Relaxed structures: Fm-3m SrF2(111) on Cmce LaOS(111)

8 cells of SrF2(111) on 2 of LaOS(111), with [10-1] along [01-1]; the film is strained by +2.6% and −2.1% in the plane and +0.0% along its normal. The learned potential PET-MAD placed the film on the substrate, for up to three pairs of terminations. DFT then relaxed up to 6 Å on each side of the interface, with the rest of the substrate held and the rest of the film rigid, and the same atoms of each slab alone.

The interface (96 F, 40 La, 40 O, 40 S and 48 Sr atoms), relaxed in r2SCAN+rVV10:
264
Lattice="-2.4298 8.0192 0 -12.0303 -8.0192 0 0 0 53.76" pbc="T T F"
S -13.423 0.34 7.33
S -6.193 0.34 7.33
La -7.734 -2.243 7.911
La -8.928 1.607 7.919
La -1.698 1.607 7.919
La -2.933 5.776 7.911
O -7.926 -4.58 8.086
O -9.335 -0.622 8.142
O -2.106 -0.622 8.142
O -3.125 3.44 8.086
S -11.708 -4.622 9.064
S -12.315 -2.611 9.075
S -5.085 -2.611 9.075
S -6.907 3.397 9.064
S -13.338 0.362 9.427
S -6.109 0.362 9.427
O -8.47 -2.535 10.042
O -3.669 5.484 10.042
O -9.71 1.434 10.079
O -2.48 1.434 10.079
La -8.915 -4.865 10.245
La -4.115 3.155 10.245
La -10.157 -0.886 10.33
La -2.927 -0.886 10.33
La -6.758 -2.052 11.657
La -7.989 1.983 11.651
La -0.758 1.983 11.651
La -1.958 5.967 11.657
O -7.262 -4.353 11.948
O -2.462 3.666 11.948
S -11.165 -3.38 11.96
O -8.426 -0.373 11.997
O -1.196 -0.373 11.997
S -6.365 4.639 11.96
S -9.963 -6.288 12.962
S -11.787 -0.273 12.96
S -4.556 -0.273 12.96
S -5.163 1.731 12.962
O -8.488 1.843 13.938
O -1.258 1.843 13.938
S -10.572 -3.188 13.959
O -7.246 -2.207 13.981
S -5.771 4.831 13.959
O -2.446 5.812 13.981
La -7.724 -4.517 14.315
La -8.939 -0.507 14.315
La -1.709 -0.507 14.315
La -2.924 3.503 14.315
La -11.595 -5.689 15.6
La -12.81 -1.68 15.6
La -5.58 -1.68 15.6
La -6.795 2.33 15.6
O -7.273 0.02 15.934
O -0.043 0.02 15.934
S -11.178 1.001 15.957
S -3.948 1.001 15.957
O -8.461 3.99 15.978
O -1.231 3.99 15.978
S -9.357 -3.918 16.953
S -9.963 -1.914 16.955
S -4.556 4.102 16.953
S -5.163 6.105 16.955
O -13.288 -1.803 17.931
O -6.058 -1.803 17.931
O -12.047 -5.852 17.974
S -10.572 1.186 17.952
S -3.342 1.186 17.952
O -7.246 2.167 17.974
La -6.51 -4.152 18.308
La -7.724 -0.143 18.308
La -0.494 -0.143 18.308
La -1.709 3.867 18.308
La -10.38 -5.325 19.593
La -11.595 -1.315 19.593
La -4.365 -1.315 19.593
La -5.58 2.694 19.593
O -12.073 -3.625 19.927
S -8.748 -2.644 19.95
O -7.273 4.394 19.927
S -3.948 5.375 19.95
O -13.261 0.345 19.971
O -6.032 0.345 19.971
S -9.357 0.456 20.946
S -2.127 0.456 20.946
S -9.963 2.46 20.948
S -2.733 2.46 20.948
O -10.832 -5.519 21.925
O -6.091 2.636 21.913
S -8.151 -2.439 21.962
O -12.034 -1.52 21.96
O -4.817 -1.43 21.969
S -3.337 5.553 21.959
La -12.529 -3.826 22.258
La -13.75 0.177 22.277
La -6.541 0.242 22.257
La -7.755 4.272 22.283
La -9.105 -5.08 23.635
La -4.385 3.18 23.617
La -10.366 -1.076 23.659
La -3.197 -0.826 23.664
O -10.793 -3.435 23.901
O -12.061 0.617 23.894
O -4.874 0.863 23.854
O -6.096 4.851 23.924
S -8.732 1.648 23.997
S -1.54 1.789 23.988
S -7.591 -1.145 24.838
S -2.13 4.757 24.839
S -7.066 -3.142 25.313
S -2.852 6.69 25.323
O -9.859 -5.411 25.907
O -11.18 -1.438 25.93
O -4.102 -0.972 25.925
O -5.168 3.02 25.892
La -5.589 0.757 26.034
S -1.01 1.619 26.004
S -8.383 2.108 26.008
La -11.44 -3.719 26.056
La -12.619 0.38 26.114
La -6.666 4.724 26.12
F -13.032 -2.975 28.049
F -6.482 -0.717 28.051
F -9.527 -3.629 28.183
F -10.781 0.365 28.231
F -3.952 1.794 28.248
F -5.163 5.742 28.189
F -11.723 -7.014 28.269
F -7.637 3.361 28.264
Sr -7.152 -3.088 28.775
Sr -8.387 0.912 28.849
Sr -1.67 2.624 28.844
Sr -2.882 6.643 28.792
Sr -11.028 -1.959 29.049
Sr -4.239 -0.456 29.031
Sr -9.77 -5.908 29.086
Sr -5.42 3.533 29.125
F -8.752 -1.383 29.731
F -2.043 0.3 29.736
F -11.579 -4.478 29.817
F -4.931 -2.587 29.849
F -6.134 1.334 29.832
F -9.95 2.649 29.756
F -3.228 4.35 29.759
F -12.795 -0.585 29.859
F -7.169 -3.181 31.411
F -8.383 0.825 31.419
F -1.714 2.699 31.412
F -2.943 6.715 31.421
F -9.813 -6.198 31.477
F -11.018 -2.201 31.477
F -4.38 -0.251 31.466
F -5.597 3.746 31.502
Sr -11.544 -4.551 32.289
Sr -4.914 -2.584 32.287
Sr -8.804 -1.529 32.272
Sr -12.76 -0.55 32.288
Sr -2.161 0.409 32.273
Sr -6.122 1.407 32.294
Sr -10.014 2.491 32.284
Sr -3.371 4.432 32.288
F -11.995 -6.903 33.115
F -9.291 -3.896 33.115
F -13.21 -2.894 33.115
F -6.587 -0.889 33.115
F -10.506 0.113 33.115
F -3.883 2.118 33.115
F -7.802 3.121 33.115
F -5.098 6.128 33.115
F -11.538 -4.576 34.78
F -4.915 -2.571 34.78
F -8.834 -1.569 34.78
F -12.753 -0.566 34.78
F -2.211 0.436 34.78
F -6.13 1.438 34.78
F -10.049 2.441 34.78
F -3.426 4.446 34.78
Sr -12.015 -6.91 35.614
Sr -9.311 -3.902 35.614
Sr -13.23 -2.9 35.614
Sr -6.607 -0.895 35.614
Sr -10.526 0.107 35.614
Sr -3.903 2.112 35.614
Sr -7.822 3.114 35.614
Sr -5.118 6.122 35.614
F -9.787 -6.235 36.447
F -7.084 -3.228 36.447
F -11.002 -2.226 36.447
F -4.38 -0.221 36.447
F -8.299 0.782 36.447
F -1.676 2.786 36.447
F -5.595 3.789 36.447
F -2.891 6.796 36.447
F -12.034 -6.915 38.112
F -9.33 -3.908 38.112
F -13.249 -2.905 38.112
F -6.626 -0.901 38.112
F -10.545 0.102 38.112
F -3.922 2.107 38.112
F -7.841 3.109 38.112
F -5.137 6.116 38.112
Sr -9.807 -6.241 38.946
Sr -7.103 -3.234 38.946
Sr -11.022 -2.232 38.946
Sr -4.4 -0.227 38.946
Sr -8.318 0.776 38.946
Sr -1.696 2.78 38.946
Sr -5.615 3.783 38.946
Sr -2.911 6.79 38.946
F -11.499 -4.564 39.78
F -4.876 -2.56 39.78
F -8.795 -1.557 39.78
F -12.714 -0.555 39.78
F -2.172 0.448 39.78
F -6.091 1.45 39.78
F -10.01 2.452 39.78
F -3.387 4.457 39.78
F -9.826 -6.247 41.444
F -7.123 -3.239 41.444
F -11.041 -2.237 41.444
F -4.419 -0.232 41.444
F -8.338 0.77 41.444
F -1.715 2.775 41.444
F -5.634 3.777 41.444
F -2.93 6.785 41.444
Sr -11.514 -4.567 42.279
Sr -4.892 -2.562 42.279
Sr -8.811 -1.56 42.279
Sr -12.729 -0.557 42.279
Sr -2.188 0.445 42.279
Sr -6.107 1.447 42.279
Sr -10.025 2.45 42.279
Sr -3.403 4.455 42.279
F -11.997 -6.903 43.121
F -9.293 -3.896 43.121
F -13.212 -2.893 43.121
F -6.589 -0.888 43.121
F -10.508 0.114 43.121
F -3.886 2.119 43.121
F -7.804 3.121 43.121
F -5.1 6.128 43.121
F -11.55 -4.582 44.756
F -4.928 -2.578 44.756
F -8.846 -1.575 44.756
F -12.765 -0.573 44.756
F -2.224 0.43 44.756
F -6.142 1.432 44.756
F -10.061 2.435 44.756
F -3.438 4.439 44.756
Sr -12.027 -6.918 45.596
Sr -9.323 -3.91 45.596
Sr -13.242 -2.908 45.596
Sr -6.619 -0.903 45.596
Sr -10.538 0.099 45.596
Sr -3.915 2.104 45.596
Sr -7.834 3.106 45.596
Sr -5.13 6.114 45.596
F -9.816 -6.243 46.412
F -7.112 -3.236 46.412
F -11.031 -2.234 46.412
F -4.408 -0.229 46.412
F -8.327 0.774 46.412
F -1.704 2.778 46.412
F -5.623 3.781 46.412
F -2.919 6.788 46.412

The strained slab of Fm-3m SrF2(111) alone (96 F and 48 Sr atoms), relaxed in r2SCAN+rVV10:
144
Lattice="-2.4298 8.0192 0 -12.0303 -8.0192 0 0 0 32" pbc="T T F"
F -12.005 -6.903 6.874
F -9.298 -3.896 6.871
F -13.22 -2.893 6.871
F -6.597 -0.888 6.874
F -10.516 0.115 6.871
F -3.894 2.119 6.87
F -7.81 3.119 6.871
F -5.108 6.128 6.87
Sr -9.789 -6.236 7.685
Sr -7.086 -3.228 7.685
Sr -11.006 -2.226 7.686
Sr -4.382 -0.221 7.685
Sr -8.301 0.782 7.686
Sr -1.679 2.788 7.686
Sr -5.597 3.788 7.686
Sr -2.895 6.796 7.687
F -11.481 -4.559 8.523
F -4.86 -2.555 8.525
F -8.78 -1.551 8.525
F -12.697 -0.549 8.525
F -2.159 0.453 8.524
F -6.073 1.454 8.525
F -9.992 2.459 8.527
F -3.371 4.461 8.527
F -9.824 -6.244 10.158
F -7.121 -3.237 10.156
F -11.04 -2.234 10.158
F -4.416 -0.23 10.159
F -8.335 0.773 10.158
F -1.709 2.778 10.159
F -5.63 3.778 10.157
F -2.927 6.788 10.158
Sr -11.519 -4.57 10.998
Sr -4.895 -2.565 10.997
Sr -8.814 -1.562 10.999
Sr -12.731 -0.56 10.998
Sr -2.192 0.441 11
Sr -6.111 1.444 10.998
Sr -10.029 2.449 10.999
Sr -3.405 4.452 10.999
F -11.994 -6.902 11.834
F -9.29 -3.895 11.834
F -13.209 -2.893 11.834
F -6.587 -0.888 11.834
F -10.505 0.114 11.834
F -3.883 2.119 11.834
F -7.801 3.122 11.834
F -5.098 6.129 11.834
F -11.537 -4.575 13.498
F -4.914 -2.57 13.498
F -8.833 -1.568 13.498
F -12.752 -0.565 13.498
F -2.211 0.437 13.498
F -6.129 1.439 13.498
F -10.048 2.442 13.498
F -3.425 4.447 13.498
Sr -12.014 -6.909 14.332
Sr -9.31 -3.901 14.332
Sr -13.229 -2.899 14.332
Sr -6.606 -0.894 14.332
Sr -10.525 0.108 14.332
Sr -3.903 2.113 14.332
Sr -7.821 3.115 14.332
Sr -5.117 6.123 14.332
F -9.787 -6.234 15.166
F -7.083 -3.227 15.166
F -11.002 -2.225 15.166
F -4.379 -0.22 15.166
F -8.298 0.783 15.166
F -1.675 2.787 15.166
F -5.594 3.79 15.166
F -2.89 6.797 15.166
F -12.033 -6.914 16.831
F -9.329 -3.907 16.831
F -13.248 -2.904 16.831
F -6.625 -0.9 16.831
F -10.544 0.103 16.831
F -3.922 2.108 16.831
F -7.84 3.11 16.831
F -5.137 6.117 16.831
Sr -9.807 -6.24 17.664
Sr -7.103 -3.233 17.664
Sr -11.021 -2.231 17.664
Sr -4.399 -0.226 17.664
Sr -8.318 0.776 17.664
Sr -1.695 2.781 17.664
Sr -5.614 3.784 17.664
Sr -2.91 6.791 17.664
F -11.498 -4.564 18.498
F -4.875 -2.559 18.498
F -8.794 -1.556 18.498
F -12.713 -0.554 18.498
F -2.171 0.448 18.498
F -6.09 1.451 18.498
F -10.009 2.453 18.498
F -3.386 4.458 18.498
F -9.826 -6.246 20.163
F -7.122 -3.239 20.163
F -11.041 -2.236 20.163
F -4.418 -0.231 20.163
F -8.337 0.771 20.163
F -1.714 2.776 20.163
F -5.633 3.778 20.163
F -2.929 6.785 20.163
Sr -11.514 -4.566 20.998
Sr -4.891 -2.561 20.998
Sr -8.81 -1.559 20.998
Sr -12.729 -0.557 20.998
Sr -2.187 0.446 20.998
Sr -6.106 1.448 20.998
Sr -10.025 2.451 20.998
Sr -3.402 4.455 20.998
F -11.996 -6.902 21.84
F -9.292 -3.895 21.84
F -13.211 -2.892 21.84
F -6.589 -0.887 21.84
F -10.507 0.115 21.84
F -3.885 2.12 21.84
F -7.803 3.122 21.84
F -5.1 6.129 21.84
F -11.549 -4.581 23.474
F -4.927 -2.577 23.474
F -8.845 -1.574 23.474
F -12.764 -0.572 23.474
F -2.223 0.431 23.474
F -6.142 1.433 23.474
F -10.06 2.435 23.474
F -3.438 4.44 23.474
Sr -12.026 -6.917 24.314
Sr -9.322 -3.909 24.314
Sr -13.241 -2.907 24.314
Sr -6.618 -0.902 24.314
Sr -10.537 0.1 24.314
Sr -3.915 2.105 24.314
Sr -7.833 3.107 24.314
Sr -5.13 6.115 24.314
F -9.815 -6.242 25.13
F -7.111 -3.235 25.13
F -11.03 -2.233 25.13
F -4.407 -0.228 25.13
F -8.326 0.774 25.13
F -1.703 2.779 25.13
F -5.622 3.782 25.13
F -2.918 6.789 25.13
